Relaxed point defects in Ac4TeO5 (P-3m1)

Each is one defect in a periodic cell, named by the atoms that it adds and removes. Nearby atoms may have rearranged, and its site needn't be the most stable one. Unless it was free, the lattice is the bulk crystal's, which may come from another functional.

One O vacancy (Ac28O34Te7, charge +2), relaxed in r2SCAN:
69
Lattice="-8.4015 -7.2759 0 -10.5019 3.638 0 0 0 -14.0714" pbc="T T T"
O -12.606 0.004 -13.942
Ac -8.401 -4.851 -12.607
Ac -2.171 -1.263 -12.567
Ac -14.623 -1.246 -12.568
Ac -10.512 -1.125 -12.569
Ac -12.616 -4.906 -12.536
Ac -6.34 -1.177 -12.535
Ac -8.355 2.442 -12.536
O -12.549 -2.478 -11.99
O -4.271 -2.445 -11.98
O -10.486 1.279 -11.979
O -10.525 -6.088 -11.946
O -16.766 -2.433 -11.947
O -8.412 -2.391 -11.948
O -6.303 1.212 -11.92
O -12.613 -4.868 -10.085
O -8.401 -4.851 -10.062
O -14.653 -1.221 -10.112
O -10.522 -1.167 -10.112
O -6.312 -1.198 -10.083
O -2.133 -1.249 -10.109
O -8.388 2.426 -10.083
Ac -10.494 -6.073 -9.426
Ac -16.797 -2.413 -9.426
Ac -12.59 -2.431 -9.411
Ac -8.418 -2.427 -9.428
Ac -4.212 -2.435 -9.407
Ac -10.508 1.225 -9.406
Ac -6.304 1.212 -9.347
Te -10.528 -3.628 -7.052
Te -6.279 -3.622 -7.055
Te -10.5 3.611 -7.052
Te -14.701 -3.624 -7.002
Te -12.603 0.004 -7.005
Te -8.414 -0.007 -7.001
Te -4.188 -0.014 -7
Ac -8.4 -4.851 -4.886
Ac -12.586 -4.859 -4.642
Ac -14.706 -1.218 -4.634
Ac -10.498 -1.218 -4.634
Ac -6.311 -1.226 -4.641
Ac -2.099 -1.211 -4.636
Ac -8.404 2.44 -4.642
O -12.582 -2.437 -3.964
O -4.216 -2.443 -3.966
O -10.504 1.231 -3.968
O -6.3 1.211 -3.986
O -10.359 -6.002 -3.885
O -8.416 -2.579 -3.886
O -16.929 -2.337 -3.885
O -12.633 -4.847 -2.138
O -2.152 -1.269 -2.123
O -14.629 -1.233 -2.118
O -6.279 -1.191 -2.139
O -10.526 -1.144 -2.118
O -8.392 2.392 -2.141
Ac -4.236 -2.461 -1.499
Ac -12.555 -2.443 -1.497
Ac -6.301 1.211 -1.5
Ac -10.512 1.26 -1.501
Ac -10.635 -6.145 -1.402
Ac -16.664 -2.505 -1.402
Ac -8.404 -2.271 -1.403
O -8.395 -6.98 -0.254
O -10.229 -3.802 -0.267
O -6.568 -3.792 -0.265
O -14.761 -3.627 -0.03
O -8.39 -0.057 -0.025
O -4.157 0.04 -0.022

One O vacancy (Ac28O34Te7, charge +1, atomic moments summing to 0.3 μB), relaxed in r2SCAN:
69
Lattice="-8.4015 -7.2759 0 -10.5019 3.638 0 0 0 -14.0714" pbc="T T T"
O -12.602 0 -14.025
Ac -12.597 -4.871 -12.565
Ac -8.403 -4.855 -12.591
Ac -14.676 -1.216 -12.578
Ac -10.511 -1.193 -12.579
Ac -6.321 -1.206 -12.565
Ac -2.112 -1.233 -12.579
Ac -8.394 2.442 -12.565
O -12.595 -2.447 -11.952
O -4.224 -2.421 -11.954
O -10.511 -6.073 -11.934
O -16.789 -2.426 -11.936
O -8.403 -2.415 -11.937
O -10.487 1.224 -11.95
O -6.303 1.213 -11.947
O -12.608 -4.858 -10.093
O -8.402 -4.852 -10.082
O -14.686 -1.208 -10.102
O -10.513 -1.205 -10.102
O -6.305 -1.205 -10.094
O -2.104 -1.23 -10.102
O -8.397 2.426 -10.093
Ac -10.499 -6.069 -9.424
Ac -16.801 -2.419 -9.424
Ac -12.604 -2.427 -9.414
Ac -8.408 -2.428 -9.425
Ac -4.201 -2.424 -9.415
Ac -10.502 1.21 -9.414
Ac -6.304 1.213 -9.399
Te -14.708 -3.638 -7.024
Te -10.507 -3.636 -7.046
Te -6.295 -3.637 -7.045
Te -12.603 0.002 -7.023
Te -8.402 -0.003 -7.024
Te -4.198 -0.001 -7.025
Te -10.504 3.629 -7.045
Ac -8.4 -4.853 -4.777
Ac -12.593 -4.854 -4.651
Ac -14.704 -1.218 -4.647
Ac -10.495 -1.216 -4.646
Ac -6.307 -1.222 -4.649
Ac -2.102 -1.21 -4.647
Ac -8.405 2.433 -4.649
O -12.588 -2.431 -3.973
O -4.209 -2.437 -3.974
O -10.505 1.222 -3.974
O -6.302 1.211 -3.981
O -10.441 -6.034 -3.933
O -8.404 -2.498 -3.932
O -16.858 -2.388 -3.933
O -12.616 -4.855 -2.141
O -14.674 -1.227 -2.136
O -10.504 -1.186 -2.135
O -6.296 -1.201 -2.14
O -2.125 -1.231 -2.137
O -8.395 2.414 -2.139
Ac -12.572 -2.434 -1.489
Ac -4.22 -2.45 -1.49
Ac -10.511 1.238 -1.49
Ac -6.302 1.211 -1.494
Ac -10.596 -6.117 -1.446
Ac -16.708 -2.477 -1.445
Ac -8.398 -2.322 -1.443
O -8.396 -7.204 -0.067
O -10.437 -3.691 -0.082
O -6.381 -3.681 -0.095
O -14.761 -3.612 -0.039
O -8.391 -0.069 -0.04
O -4.149 0.041 -0.039

One Te vacancy (Ac28O35Te6, charge +2), relaxed in r2SCAN:
69
Lattice="-8.4015 -7.2759 0 -10.5019 3.638 0 0 0 -14.0714" pbc="T T T"
O -10.518 -3.601 -14.066
O -12.628 -0.023 -14.069
Ac -12.635 -4.824 -12.607
Ac -8.401 -4.844 -12.612
Ac -10.51 -1.25 -12.607
Ac -14.669 -1.191 -12.606
Ac -6.304 -1.209 -12.563
Ac -2.104 -1.21 -12.611
Ac -8.403 2.427 -12.611
O -10.521 -6.049 -11.961
O -16.784 -2.411 -11.959
O -10.505 1.193 -11.96
O -12.605 -2.422 -11.892
O -8.397 -2.442 -11.912
O -4.187 -2.404 -11.912
O -6.323 1.222 -11.913
O -12.596 -4.852 -10.09
O -8.403 -4.899 -10.084
O -14.713 -1.211 -10.089
O -10.503 -1.202 -10.09
O -6.305 -1.209 -10.063
O -2.057 -1.183 -10.083
O -8.45 2.455 -10.081
Ac -10.548 -6.035 -9.516
Ac -16.76 -2.395 -9.515
Ac -10.502 1.163 -9.516
Ac -12.604 -2.422 -9.41
Ac -8.4 -2.434 -9.421
Ac -4.196 -2.411 -9.421
Ac -6.315 1.218 -9.422
Te -10.467 -3.714 -7.036
Te -6.356 -3.712 -7.037
Te -14.793 -3.625 -7.035
Te -4.114 -0.004 -7.038
Te -12.551 0.085 -7.035
Te -8.441 0.084 -7.038
Ac -12.591 -4.849 -4.664
Ac -14.712 -1.219 -4.663
Ac -10.506 -1.196 -4.664
Ac -6.301 -1.208 -4.67
Ac -8.403 -4.795 -4.565
Ac -2.146 -1.235 -4.567
Ac -8.357 2.404 -4.568
O -10.456 -6.087 -4.001
O -16.851 -2.448 -4.001
O -12.603 -2.421 -4.024
O -8.403 -2.429 -3.992
O -4.193 -2.418 -3.992
O -6.31 1.22 -3.993
O -10.502 1.27 -4.001
O -12.583 -4.855 -2.176
O -14.722 -1.222 -2.175
O -10.508 -1.188 -2.176
O -6.302 -1.211 -2.184
O -8.404 -4.824 -2.121
O -2.12 -1.22 -2.121
O -8.383 2.419 -2.124
Ac -10.511 -6.059 -1.471
Ac -16.799 -2.419 -1.472
Ac -12.604 -2.421 -1.52
Ac -8.4 -2.382 -1.476
Ac -4.235 -2.438 -1.476
Ac -10.499 1.211 -1.473
Ac -6.27 1.194 -1.475
O -14.674 -3.639 -0.001
O -6.283 -3.619 -0.011
O -8.4 -0.02 -0.019
O -4.222 0.018 -0.022
O -10.498 3.638 0.001

One Te vacancy (Ac28O35Te6, charge +1, atomic moments summing to 0.2 μB), loosely relaxed in r2SCAN:
69
Lattice="-8.4015 -7.2759 0 -10.5019 3.638 0 0 0 -14.0714" pbc="T T T"
O -14.681 -3.636 -14.066
O -10.516 -3.613 -14.06
O -12.619 -0.017 -14.063
Ac -12.612 -4.836 -12.589
Ac -8.405 -4.843 -12.601
Ac -14.693 -1.206 -12.59
Ac -10.509 -1.223 -12.591
Ac -6.304 -1.209 -12.576
Ac -2.102 -1.212 -12.599
Ac -8.4 2.43 -12.599
O -10.505 -6.061 -11.934
O -16.805 -2.42 -11.936
O -12.605 -2.42 -11.899
O -8.404 -2.425 -11.922
O -4.196 -2.418 -11.923
O -10.501 1.215 -11.933
O -6.306 1.22 -11.922
O -12.575 -4.858 -10.08
O -8.408 -4.857 -10.096
O -14.729 -1.227 -10.082
O -10.508 -1.179 -10.083
O -6.303 -1.208 -10.08
O -2.088 -1.206 -10.091
O -8.412 2.439 -10.091
Ac -16.816 -2.422 -9.451
Ac -10.497 -6.066 -9.45
Ac -12.604 -2.42 -9.406
Ac -8.407 -2.415 -9.422
Ac -4.207 -2.428 -9.421
Ac -10.5 1.225 -9.448
Ac -6.296 1.217 -9.421
Te -10.485 -3.702 -7.032
Te -6.342 -3.679 -7.038
Te -14.764 -3.628 -7.038
Te -4.144 -0.005 -7.035
Te -12.572 0.054 -7.036
Te -8.413 0.064 -7.036
Ac -12.611 -4.846 -4.663
Ac -14.699 -1.202 -4.662
Ac -10.5 -1.214 -4.661
Ac -6.304 -1.21 -4.675
Ac -8.406 -4.857 -4.632
Ac -2.089 -1.209 -4.631
Ac -8.41 2.438 -4.633
O -10.496 -6.071 -3.993
O -8.398 -2.453 -4.001
O -16.818 -2.423 -3.991
O -12.603 -2.421 -4.004
O -4.177 -2.401 -4.002
O -10.497 1.227 -3.987
O -6.331 1.227 -4.005
O -12.6 -4.851 -2.165
O -14.71 -1.209 -2.162
O -10.502 -1.205 -2.163
O -6.303 -1.209 -2.182
O -8.406 -4.847 -2.148
O -2.101 -1.211 -2.146
O -8.401 2.431 -2.149
Ac -10.511 -6.061 -1.485
Ac -16.801 -2.416 -1.483
Ac -12.604 -2.422 -1.506
Ac -8.399 -2.409 -1.495
Ac -4.213 -2.424 -1.495
Ac -10.497 1.21 -1.482
Ac -6.293 1.208 -1.497
O -8.399 -7.275 -0.001
O -6.291 -3.618 -0.019
O -8.395 -0.014 -0.025
O -4.22 0.012 -0.024

One Ac vacancy (Ac27O35Te7, charge -3), relaxed in r2SCAN:
69
Lattice="-8.4015 -7.2759 0 -10.5019 3.638 0 0 0 -14.0714" pbc="T T T"
O -12.6 0.001 -14.018
O -10.744 -3.523 -13.945
O -6.082 -3.481 -13.943
O -10.478 3.368 -13.948
Ac -8.403 -4.85 -12.727
Ac -12.581 -4.822 -12.619
Ac -10.546 -1.263 -12.595
Ac -6.291 -1.246 -12.617
Ac -2.035 -1.225 -12.596
Ac -14.727 -1.149 -12.598
Ac -8.437 2.431 -12.617
O -10.481 -6.05 -11.991
O -8.401 -2.451 -11.988
O -16.826 -2.413 -11.991
O -6.301 1.214 -11.988
O -12.664 -2.415 -11.891
O -4.162 -2.376 -11.892
O -10.479 1.157 -11.891
O -12.601 -4.863 -10.129
O -8.402 -4.852 -10.139
O -10.512 -1.257 -10.1
O -14.74 -1.181 -10.104
O -6.314 -1.207 -10.127
O -2.056 -1.197 -10.102
O -8.392 2.434 -10.128
Ac -6.302 1.213 -9.48
Ac -10.473 -6.05 -9.444
Ac -8.407 -2.459 -9.442
Ac -16.83 -2.406 -9.444
Ac -12.618 -2.433 -9.417
Ac -4.203 -2.411 -9.417
Ac -10.49 1.206 -9.416
Te -8.4 -7.259 -7.082
Te -14.728 -3.654 -7.095
Te -10.488 -3.654 -7.087
Te -6.323 -3.648 -7.082
Te -12.604 0.004 -7.077
Te -8.376 -0.017 -7.098
Te -4.202 0.02 -7.091
Ac -12.591 -4.841 -4.679
Ac -10.487 -1.251 -4.683
Ac -14.744 -1.208 -4.681
Ac -6.3 -1.229 -4.679
Ac -2.074 -1.183 -4.682
Ac -8.413 2.428 -4.679
O -12.632 -2.409 -4.006
O -4.176 -2.41 -4.006
O -10.501 1.18 -4.007
O -6.298 1.21 -4.003
O -10.866 -6.259 -3.879
O -16.453 -2.646 -3.877
O -8.389 -2.017 -3.877
O -12.645 -4.801 -2.123
O -10.566 -1.253 -2.127
O -6.239 -1.202 -2.123
O -2.035 -1.249 -2.127
O -14.708 -1.139 -2.123
O -8.421 2.36 -2.123
Ac -10.565 -6.094 -1.543
Ac -16.747 -2.469 -1.541
Ac -12.648 -2.414 -1.505
Ac -8.396 -2.357 -1.541
Ac -4.169 -2.392 -1.506
Ac -10.488 1.166 -1.505
Ac -6.298 1.21 -1.521
O -8.401 -4.851 -1.345
O -14.765 -3.605 -0.067
O -8.401 -0.073 -0.066
O -4.141 0.038 -0.072

One Ac vacancy (Ac27O35Te7, charge -2, atomic moments summing to 0.6 μB), loosely relaxed in r2SCAN:
69
Lattice="-8.4015 -7.2759 0 -10.5019 3.638 0 0 0 -14.0714" pbc="T T T"
O -12.6 0.001 -14.01
O -10.476 3.363 -13.953
O -10.748 -3.518 -13.944
O -6.082 -3.478 -13.944
Ac -8.4 -4.845 -12.748
Ac -12.579 -4.819 -12.625
Ac -10.55 -1.258 -12.607
Ac -6.289 -1.24 -12.634
Ac -2.029 -1.224 -12.607
Ac -14.728 -1.147 -12.611
Ac -8.436 2.428 -12.627
O -10.476 -6.047 -11.993
O -16.826 -2.414 -11.995
O -8.401 -2.444 -11.995
O -6.297 1.216 -11.987
O -12.667 -2.412 -11.885
O -4.16 -2.372 -11.893
O -10.477 1.16 -11.88
O -12.59 -4.854 -10.123
O -8.398 -4.845 -10.134
O -14.738 -1.178 -10.099
O -10.514 -1.249 -10.097
O -6.309 -1.212 -10.131
O -2.064 -1.201 -10.095
O -8.394 2.435 -10.126
Ac -10.469 -6.048 -9.477
Ac -16.823 -2.409 -9.482
Ac -8.407 -2.438 -9.488
Ac -6.298 1.218 -9.495
Ac -12.611 -2.423 -9.431
Ac -4.201 -2.404 -9.445
Ac -10.487 1.214 -9.418
Te -8.382 -7.197 -7.081
Te -14.705 -3.651 -7.1
Te -10.404 -3.698 -7.067
Te -12.638 0.002 -7.076
Te -8.381 -0.018 -7.102
Te -4.195 0.005 -7.097
Te -6.429 -3.683 -7.049
Ac -12.59 -4.849 -4.653
Ac -10.488 -1.252 -4.661
Ac -6.306 -1.227 -4.65
Ac -2.075 -1.185 -4.66
Ac -8.415 2.421 -4.663
Ac -14.745 -1.219 -4.648
O -12.634 -2.412 -4.004
O -4.177 -2.413 -4.005
O -10.503 1.174 -4.007
O -6.297 1.211 -4.001
O -10.854 -6.254 -3.88
O -16.47 -2.644 -3.879
O -8.391 -2.041 -3.882
O -12.642 -4.802 -2.119
O -10.563 -1.259 -2.123
O -6.244 -1.204 -2.117
O -2.035 -1.246 -2.121
O -14.715 -1.144 -2.113
O -8.424 2.359 -2.123
Ac -10.564 -6.094 -1.54
Ac -16.755 -2.476 -1.539
Ac -12.649 -2.415 -1.497
Ac -8.397 -2.362 -1.54
Ac -4.169 -2.392 -1.499
Ac -10.489 1.163 -1.5
Ac -6.3 1.212 -1.508
O -8.403 -4.853 -1.345
O -14.771 -3.608 -0.072
O -8.399 -0.075 -0.071
O -4.137 0.043 -0.078

One interstitial Te atom (Ac28O35Te8, charge -2), relaxed in r2SCAN:
71
Lattice="-8.4015 -7.2759 0 -10.5019 3.638 0 0 0 -14.0714" pbc="T T T"
O -6.213 -3.669 -14.046
O -10.539 -3.57 -13.944
Ac -12.593 -4.93 -12.639
Ac -10.927 -1.376 -12.648
Ac -1.907 -1.038 -12.606
Ac -8.482 -4.402 -12.471
Ac -5.942 -1.547 -12.479
Ac -14.758 -1.164 -12.471
Ac -8.349 0.992 -12.531
O -8.476 -1.905 -12.178
O -10.414 -5.939 -11.969
O -10.714 0.967 -12.008
O -6.048 0.966 -12.004
Te -17.197 -3.383 -11.858
O -12.809 -2.57 -11.883
O -3.826 -2.459 -11.936
O -6.318 -3.658 -11.039
O -8.389 0.532 -10.211
O -12.568 -4.919 -10.114
O -10.707 -1.312 -10.121
O -2.022 -1.126 -10.081
O -8.707 -4.476 -10.049
O -14.553 -1.212 -9.969
O -5.969 -1.094 -10.014
Ac -8.342 -2.042 -9.565
Ac -10.463 -6.003 -9.441
Ac -12.635 -2.546 -9.357
Ac -4.075 -2.416 -9.429
Ac -10.56 1.111 -9.433
Ac -6.224 1.178 -9.395
Ac -6.379 -5.353 -9.257
Te -18.835 -3.586 -7.137
Te -14.823 -3.585 -7.098
Te -10.423 -3.584 -7.028
Te -12.595 -0.041 -7.03
Te -4.177 0.028 -7.044
Te -6.33 -3.355 -6.915
Te -8.397 0.044 -6.937
Ac -12.569 -4.831 -4.73
Ac -14.769 -1.216 -4.683
Ac -10.512 -1.228 -4.67
Ac -2.104 -1.23 -4.749
Ac -8.413 2.459 -4.696
Ac -8.398 -4.82 -4.633
Ac -6.28 -1.135 -4.595
O -10.452 -6.094 -4.073
O -12.679 -2.435 -4.082
O -10.499 1.218 -4.063
O -4.207 -2.452 -4.049
O -16.868 -2.423 -4.004
O -8.379 -2.382 -3.976
O -6.284 1.293 -4.022
O -12.538 -4.905 -2.279
O -2.161 -1.307 -2.33
O -14.804 -1.254 -2.238
O -10.566 -1.281 -2.227
O -6.221 -1.226 -2.153
O -8.401 2.439 -2.247
O -8.402 -4.821 -2.139
Ac -10.476 -6.163 -1.567
Ac -12.724 -2.477 -1.582
Ac -10.504 1.226 -1.612
Ac -6.282 1.28 -1.559
Ac -4.16 -2.489 -1.542
Ac -8.407 -2.345 -1.517
Ac -16.874 -2.517 -1.435
O -8.435 -0.025 -0.591
O -0.258 -0.172 -0.466
O -14.488 -3.76 -0.306
O -12.782 -0.282 -0.072
O -3.974 -0.1 -0.023

One interstitial Ac atom (Ac29O35Te7, charge +3), loosely relaxed in r2SCAN:
71
Lattice="-8.4015 -7.2759 0 -10.5019 3.638 0 0 0 -14.0714" pbc="T T T"
O -6.493 -3.429 -14.037
O -4.285 -0.276 -14.039
O -8.118 0.063 -14.047
O -14.565 -3.78 -13.886
O -10.451 -3.439 -13.887
O -12.793 -0.052 -13.881
Ac -8.438 -4.312 -12.729
Ac -2.543 -1.509 -12.732
Ac -7.924 2.183 -12.726
Ac -12.49 -4.793 -12.518
Ac -14.713 -1.344 -12.516
Ac -6.303 -1.214 -12.522
Ac -10.619 -1.145 -12.516
O -10.438 -6.069 -12.032
O -16.846 -2.477 -12.025
O -10.509 1.274 -12.038
O -4.347 -2.586 -11.811
O -12.607 -2.428 -11.829
O -8.469 -2.213 -11.808
O -6.087 1.162 -11.809
Ac -0.004 -0.001 -11.704
O -8.393 -4.903 -10.17
O -2.055 -1.176 -10.171
O -8.455 2.443 -10.166
O -12.556 -4.839 -10.023
O -14.719 -1.26 -10.022
O -10.541 -1.177 -10.022
O -6.3 -1.214 -9.97
Ac -10.569 -6.009 -9.286
Ac -16.726 -2.397 -9.283
Ac -12.605 -2.425 -9.321
Ac -8.406 -2.407 -9.327
Ac -4.215 -2.438 -9.327
Ac -10.516 1.129 -9.285
Ac -6.286 1.206 -9.327
Te -14.692 -3.655 -6.983
Te -6.307 -3.651 -7.01
Te -10.492 -3.617 -6.982
Te -12.629 0 -6.979
Te -8.411 0.015 -7.011
Te -4.182 -0.007 -7.009
Te -10.5 3.636 -7.031
Ac -6.301 -1.214 -4.739
Ac -12.557 -4.846 -4.626
Ac -8.419 -4.848 -4.624
Ac -14.72 -1.257 -4.626
Ac -10.529 -1.178 -4.626
Ac -2.093 -1.23 -4.624
Ac -8.39 2.438 -4.624
O -4.205 -2.473 -4.02
O -8.438 -2.397 -4.017
O -6.259 1.229 -4.018
O -10.473 -6.107 -3.913
O -16.853 -2.429 -3.916
O -12.602 -2.427 -3.926
O -10.479 1.256 -3.914
O -6.301 -1.215 -2.274
O -12.512 -4.862 -2.06
O -8.437 -4.809 -2.06
O -14.754 -1.287 -2.06
O -2.119 -1.265 -2.059
O -10.542 -1.13 -2.06
O -8.35 2.435 -2.061
Ac -4.305 -2.477 -1.592
Ac -8.395 -2.311 -1.587
Ac -6.207 1.146 -1.587
Ac -10.455 -6.128 -1.455
Ac -16.88 -2.433 -1.457
Ac -12.602 -2.428 -1.471
Ac -10.468 1.283 -1.456
O -8.4 -7.273 -0.04

O in place of one Ac atom (Ac27O36Te7, charge +1), loosely relaxed in r2SCAN:
70
Lattice="-8.4015 -7.2759 0 -10.5019 3.638 0 0 0 -14.0714" pbc="T T T"
O -10.875 -3.643 -14.008
O -5.992 -3.586 -13.942
Ac -12.67 -4.901 -12.655
Ac -8.369 -4.89 -12.717
Ac -10.601 -1.405 -12.677
Ac -2.033 -1.313 -12.657
Ac -8.408 2.306 -12.669
Ac -6.228 -1.325 -12.638
Ac -14.689 -1.213 -12.623
O -10.48 -6.132 -12.067
O -16.795 -2.51 -12.043
O -8.41 -2.522 -12.041
O -10.491 1.032 -11.992
O -12.676 -2.498 -11.865
O -4.101 -2.451 -11.876
O -6.351 1.105 -11.937
O -10.536 -1.348 -10.15
O -8.393 -4.986 -10.121
O -12.606 -4.943 -10.125
O -14.757 -1.266 -10.097
O -6.279 -1.317 -10.122
O -1.992 -1.245 -10.112
O -8.465 2.366 -10.123
Ac -10.537 -6.103 -9.602
Ac -16.779 -2.483 -9.575
Ac -10.495 1.031 -9.574
Ac -8.396 -2.535 -9.529
Ac -6.32 1.114 -9.488
Ac -12.64 -2.516 -9.433
Ac -4.174 -2.474 -9.437
Te -8.425 -0.11 -7.214
Te -10.451 -3.76 -7.144
Te -6.369 -3.775 -7.113
Te -12.551 0.001 -7.052
Te -4.09 -0.049 -7.088
Te -14.895 -3.748 -7.029
Te -8.398 -5.09 -4.929
Ac -12.535 -4.847 -4.752
Ac -14.761 -1.262 -4.723
Ac -10.457 -1.301 -4.683
Ac -6.339 -1.303 -4.7
Ac -2.134 -1.27 -4.611
Ac -8.35 1.931 -4.595
O -8.427 -3.402 -4.067
O -12.701 -2.496 -4.097
O -4.107 -2.535 -4.058
O -6.077 1.141 -4.094
O -10.665 1.188 -4.094
O -9.955 -5.917 -3.984
O -6.894 -5.882 -3.963
O -8.392 -0.461 -3.728
O -12.492 -4.982 -2.3
O -14.841 -1.353 -2.279
O -10.629 -1.385 -2.179
O -6.18 -1.401 -2.208
O -2.097 -1.21 -2.191
O -8.356 2.394 -2.245
Ac -12.689 -2.57 -1.574
Ac -8.397 -2.326 -1.647
Ac -10.444 1.082 -1.576
Ac -6.253 1.056 -1.593
Ac -4.16 -2.554 -1.531
Ac -16.869 -2.521 -1.476
Ac -10.479 -6.09 -1.431
O -8.403 -4.826 -1.211
O -8.369 -0.098 -0.216
O -14.673 -3.816 -0.09
O -4.239 -0.047 -0.057
O -12.656 -0.109 -0.034
O -10.428 3.28 -0.033

O in place of one Ac atom (Ac27O36Te7, charge +3), loosely relaxed in r2SCAN:
70
Lattice="-8.4015 -7.2759 0 -10.5019 3.638 0 0 0 -14.0714" pbc="T T T"
O -14.739 -3.688 -14.064
O -12.593 -0.001 -13.987
O -4.218 -0.001 -14.033
Ac -14.684 -1.27 -12.683
Ac -10.495 -1.24 -12.661
Ac -12.655 -4.88 -12.598
Ac -8.379 -4.849 -12.645
Ac -2.113 -1.311 -12.626
Ac -6.324 -1.189 -12.619
Ac -8.391 2.421 -12.625
O -10.526 -6.111 -12.01
O -12.617 -2.459 -11.971
O -4.238 -2.474 -11.994
O -10.476 1.186 -11.97
O -16.78 -2.447 -11.949
O -8.39 -2.421 -11.936
O -6.332 1.195 -11.908
O -12.575 -4.879 -10.111
O -8.399 -4.865 -10.121
O -2.083 -1.257 -10.134
O -14.694 -1.246 -10.149
O -10.51 -1.227 -10.133
O -6.282 -1.243 -10.096
O -8.433 2.435 -10.086
Ac -10.506 -6.088 -9.589
Ac -4.181 -2.454 -9.531
Ac -16.772 -2.436 -9.54
Ac -12.623 -2.441 -9.516
Ac -8.395 -2.422 -9.513
Ac -10.481 1.14 -9.517
Ac -6.303 1.188 -9.412
Te -12.567 -0.01 -7.076
Te -8.414 0.007 -7.086
Te -10.456 -3.763 -6.991
Te -6.331 -3.73 -6.979
Te -14.693 -3.641 -7.031
Te -4.038 -0.075 -7.04
Te -8.385 -5.557 -6.559
Ac -12.61 -4.859 -4.553
Ac -14.65 -1.268 -4.579
Ac -2.083 -1.28 -4.552
Ac -10.463 -1.226 -4.586
Ac -6.29 -1.208 -4.592
Ac -8.364 2.375 -4.592
O -12.58 -2.51 -3.955
O -4.131 -2.438 -3.955
O -10.55 1.219 -3.972
O -6.282 1.222 -3.968
O -16.413 -2.684 -3.922
O -8.372 -1.982 -3.876
O -10.293 -6.058 -3.823
O -9.52 -4.814 -3.588
O -8.626 -4.997 -2.432
O -12.599 -4.925 -2.115
O -14.653 -1.234 -2.056
O -10.568 -1.202 -2.071
O -6.235 -1.226 -2.088
O -2.142 -1.226 -2.106
O -8.424 2.332 -2.107
Ac -16.784 -2.489 -1.583
Ac -12.578 -2.489 -1.463
Ac -4.216 -2.476 -1.468
Ac -8.4 -2.387 -1.54
Ac -10.512 1.198 -1.461
Ac -6.322 1.172 -1.459
Ac -10.598 -6.145 -1.252
O -6.509 -3.789 -0.169
O -8.415 -7.201 -0.067
O -10.476 -3.701 -0.016
O -8.386 -0.073 -0.014

O in place of one Ac atom (Ac27O36Te7, charge -1), relaxed in r2SCAN:
70
Lattice="-8.4015 -7.2759 0 -10.5019 3.638 0 0 0 -14.0714" pbc="T T T"
O -12.588 -0.005 -13.964
O -10.744 -3.522 -13.922
O -6.096 -3.491 -13.919
O -10.471 3.367 -13.92
Ac -8.404 -4.853 -12.725
Ac -12.596 -4.825 -12.599
Ac -10.549 -1.258 -12.596
Ac -14.725 -1.157 -12.602
Ac -6.298 -1.24 -12.605
Ac -2.03 -1.234 -12.6
Ac -8.427 2.422 -12.598
O -10.491 -6.061 -11.968
O -16.817 -2.418 -11.96
O -8.408 -2.448 -11.956
O -12.665 -2.414 -11.856
O -4.161 -2.377 -11.872
O -6.301 1.208 -11.925
O -10.479 1.155 -11.849
O -12.585 -4.85 -10.082
O -8.405 -4.856 -10.131
O -14.731 -1.188 -10.072
O -10.51 -1.247 -10.064
O -6.322 -1.236 -10.088
O -2.064 -1.204 -10.07
O -8.411 2.443 -10.077
Ac -10.495 -6.066 -9.485
Ac -16.813 -2.419 -9.484
Ac -8.409 -2.449 -9.489
Ac -4.194 -2.401 -9.45
Ac -12.623 -2.421 -9.434
Ac -10.491 1.194 -9.424
Ac -6.304 1.208 -9.44
Te -14.651 -3.634 -7.066
Te -8.427 0.013 -7.061
Te -4.223 -0.037 -7.078
Te -8.377 -7.082 -6.976
O -8.336 -4.742 -7.029
Te -10.336 -3.754 -6.967
Te -6.425 -3.714 -6.97
Te -12.658 0.008 -7.043
Ac -12.603 -4.872 -4.594
Ac -14.713 -1.235 -4.579
Ac -10.483 -1.219 -4.599
Ac -6.316 -1.204 -4.595
Ac -2.104 -1.193 -4.602
Ac -8.393 2.432 -4.602
O -12.609 -2.427 -3.968
O -4.198 -2.423 -3.964
O -10.503 1.203 -3.972
O -10.834 -6.25 -3.853
O -16.483 -2.622 -3.852
O -8.399 -2.06 -3.862
O -6.302 1.211 -3.945
O -12.642 -4.813 -2.08
O -2.052 -1.251 -2.076
O -14.7 -1.158 -2.064
O -10.558 -1.243 -2.087
O -6.256 -1.207 -2.085
O -8.418 2.37 -2.086
Ac -10.564 -6.094 -1.503
Ac -16.763 -2.469 -1.503
Ac -12.63 -2.426 -1.457
Ac -8.401 -2.377 -1.511
Ac -4.186 -2.395 -1.457
Ac -10.487 1.177 -1.461
Ac -6.302 1.206 -1.452
O -8.408 -4.861 -1.327
O -14.761 -3.624 -0.009
O -8.394 -0.067 -0.027
O -4.169 0.037 -0.042
